Relaxed crystal structures

CrSnF7 (P4/mbm), relaxed in r2SCAN+U+rVV10:
{"group": "P4/mbm", "cell": {"a": 7.804, "c": 3.672}, "sites": [["Cr", "2a", 0, 0, 0], ["Sn", "2d", 0, 0.5, 0], ["F", "2b", 0, 0, 0.5], ["F", "4h", 0.1032, 0.6032, 0.5], ["F", "8i", 0.0421, 0.2407, 0]]}

CrSnF7 (Imma), relaxed in r2SCAN+U+rVV10:
{"group": "Imma", "cell": {"a": 7.223, "b": 11.103, "c": 6.458}, "sites": [["Cr", "4c", 0.25, 0.25, 0.25], ["Sn", "4a", 0, 0, 0], ["F", "4e", 0, 0.25, 0.3423], ["F", "8h", 0, 0.966, 0.2864], ["F", "16j", 0.1936, 0.1299, 0.0472]]}

CrSnF7 (C2221), relaxed in r2SCAN+U+rVV10:
{"group": "C222_1", "cell": {"a": 19.12, "b": 4.804, "c": 4.582}, "sites": [["Cr", "4a", 0.9297, 0, 0], ["Sn", "4a", 0.6563, 0, 0], ["F", "4b", 0, 0.8471, 0.25], ["F", "8c", 0.0751, 0.3245, 0.2462], ["F", "8c", 0.1383, 0.8343, 0.2533], ["F", "8c", 0.2145, 0.3108, 0.2666]]}

CrSnF7 (Cmme), relaxed in r2SCAN+U+rVV10:
{"group": "Cmme", "cell": {"a": 11.848, "b": 7.076, "c": 4.921}, "sites": [["Cr", "4c", 0, 0, 0], ["Sn", "4b", 0.25, 0, 0.5], ["F", "4g", 0, 0.25, 0.8661], ["F", "8n", 0.203, 0.25, 0.7059], ["F", "16o", 0.1152, 0.0664, 0.2555]]}

CrSnF7 (P21), relaxed in r2SCAN+U+rVV10:
{"group": "P2_1", "cell": {"a": 5.316, "b": 5.399, "c": 7.6, "beta": 99.82}, "sites": [["Sn", "2a", 0.8203, 0.25, 0.7962], ["Cr", "2a", 0.3004, 0.7491, 0.7338], ["F", "2a", 0.076, 0.3368, 1.0013], ["F", "2a", 0.6234, 0.2351, 0.0123], ["F", "2a", 0.747, 0.2459, 0.519], ["F", "2a", 0.503, 0.4586, 0.728], ["F", "2a", 0.5999, 0.9497, 0.7307], ["F", "2a", -0.0072, 0.5623, 0.7107], ["F", "2a", 0.1127, 0.0508, 0.7293]]}

CrSnF7 (P-1), relaxed in r2SCAN+U+rVV10:
{"group": "P-1", "cell": {"a": 5.165, "b": 5.443, "c": 7.603, "alpha": 88.67, "beta": 79.98, "gamma": 90.38}, "sites": [["Sn", "2i", 0.1679, 0.223, 0.7913], ["Cr", "2i", 0.6945, 0.7282, 0.728], ["F", "2i", 0.8607, 0.1892, -0.0239], ["F", "2i", 0.3121, 0.3072, 0.0237], ["F", "2i", 0.3161, 0.2298, 0.5194], ["F", "2i", 0.3737, 0.5435, 0.7427], ["F", "2i", 1.0111, 0.9195, 0.6941], ["F", "2i", 0.901, 0.4384, 0.6849], ["F", "2i", 0.4984, 0.0268, 0.7696]]}

CrSnF7 (P2/c), relaxed in r2SCAN+U+rVV10:
{"group": "P2/c", "cell": {"a": 6.848, "b": 4.85, "c": 7.14, "beta": 120.85}, "sites": [["Cr", "2a", 0, 0, 0], ["Sn", "2f", 0.5, 0.4986, 0.25], ["F", "2e", 0, 0.1295, 0.25], ["F", "4g", 0.1913, 0.3055, 0.0237], ["F", "4g", 0.2695, 0.2037, 0.6901], ["F", "4g", 0.4093, 0.2871, 0.4324]]}

CrSnF7 (P21/c), relaxed in r2SCAN+U+rVV10:
{"group": "P2_1/c", "cell": {"a": 5.178, "b": 5.451, "c": 15.256, "beta": 100.41}, "sites": [["Sn", "4e", 0.832, 0.2136, 0.8965], ["Cr", "4e", 0.3055, 0.717, 0.8642], ["F", "4e", 0.1384, 0.1884, 0.9899], ["F", "4e", 0.6826, 0.2965, 0.0114], ["F", "4e", 0.6898, 0.2261, 0.7599], ["F", "4e", 0.6254, 0.5323, 0.874], ["F", "4e", 0.9915, 0.9113, 0.847], ["F", "4e", 0.0985, 0.4273, 0.846], ["F", "4e", 0.5003, 0.0181, 0.8802]]}

CrSnF7 (C2221), relaxed in r2SCAN+U+rVV10:
{"group": "C222_1", "cell": {"a": 20.018, "b": 4.683, "c": 4.62}, "sites": [["Sn", "4a", 0.9252, 0, 0], ["Cr", "4a", 0.2165, 0, 0], ["F", "4b", 0, 0.8348, 0.25], ["F", "8c", 0.0749, 0.3243, 0.2578], ["F", "8c", 0.1486, 0.8375, 0.2426], ["F", "8c", 0.2185, 0.3232, 0.2543]]}

CrSnF7 (P21/c), relaxed in r2SCAN+U+rVV10:
{"group": "P2_1/c", "cell": {"a": 4.953, "b": 5.132, "c": 19.389, "beta": 104.3}, "sites": [["Cr", "2a", 0, 0, 0], ["Cr", "2d", 0.5, 0.5, 0], ["Sn", "4e", 0.9245, 0.2787, 0.1751], ["F", "4e", 0.7986, 0.3161, 0.976], ["F", "4e", 0.3441, 0.1825, 0.0213], ["F", "4e", 0.9885, 0.0383, 0.0973], ["F", "4e", 0.7049, 0.5175, 0.0974], ["F", "4e", 0.1525, 0.0304, 0.2501], ["F", "4e", 0.611, 0.0703, 0.1757], ["F", "4e", 0.2387, 0.4834, 0.1726]]}

CrSnF7 (P21), relaxed in r2SCAN+U+rVV10:
{"group": "P2_1", "cell": {"a": 4.896, "b": 5.096, "c": 37.198, "beta": 89.84}, "sites": [["Cr", "2a", 0.2486, 0.9447, 0.0484], ["Cr", "2a", 0.7495, 0.445, 0.0483], ["Cr", "2a", 0.25, 0.0185, 0.1442], ["Cr", "2a", 0.7461, 0.5186, 0.1441], ["Sn", "2a", -0.0003, 0.3031, 0.2326], ["Sn", "2a", 0.0016, 0.8039, 0.3089], ["Sn", "2a", 0.0014, 0.3035, 0.3853], ["Sn", "2a", 0.0005, 0.8037, 0.4618], ["F", "2a", 0.1194, 0.9061, 0], ["F", "2a", 0.5738, 0.763, 0.0355], ["F", "2a", 0.925, 0.1275, 0.0618], ["F", "2a", 0.0725, 0.6274, 0.0617], ["F", "2a", 0.4247, 0.263, 0.0356], ["F", "2a", 0.3832, 0.9803, 0.0962], ["F", "2a", 0.6131, 0.4835, 0.0962], ["F", "2a", 0.0719, 0.3361, 0.1309], ["F", "2a", 0.4227, 0.7005, 0.1574], ["F", "2a", 0.5746, 0.1996, 0.1569], ["F", "2a", 0.9249, 0.8364, 0.1314], ["F", "2a", 0.1326, 0.0599, 0.1929], ["F", "2a", 0.8642, 0.5454, 0.1929], ["F", "2a", 0.6812, 0.0943, 0.2332], ["F", "2a", 0.3211, 0.5076, 0.2318], ["F", "2a", 0.1558, 0.0523, 0.2705], ["F", "2a", 0.8474, 0.5575, 0.2703], ["F", "2a", 0.3164, 0.5908, 0.3086], ["F", "2a", 0.6866, 1.0167, 0.3093], ["F", "2a", 0.1567, 0.053, 0.3471], ["F", "2a", 0.8469, 0.5527, 0.347], ["F", "2a", 0.6862, 0.0911, 0.3855], ["F", "2a", 0.3166, 0.516, 0.3851], ["F", "2a", 0.1556, 0.0541, 0.4236], ["F", "2a", 0.8466, 0.554, 0.4235], ["F", "2a", 0.3159, 0.5915, 0.4617], ["F", "2a", 0.6852, 1.0159, 0.4619], ["F", "2a", 0.1545, 0.0533, 0.5]]}

CrSnF7 (C2/c), relaxed in r2SCAN+U+rVV10:
{"group": "C2/c", "cell": {"a": 15.822, "b": 5.333, "c": 5.207, "beta": 105.58}, "sites": [["Cr", "4c", 0.25, 0.25, 0], ["Sn", "4e", 0, 0.7111, 0.25], ["F", "4a", 0, 0, 0], ["F", "8f", 0.0658, 0.4199, 0.469], ["F", "8f", 0.1282, 0.1648, 0.8861], ["F", "8f", 0.2319, 0.451, 0.286]]}
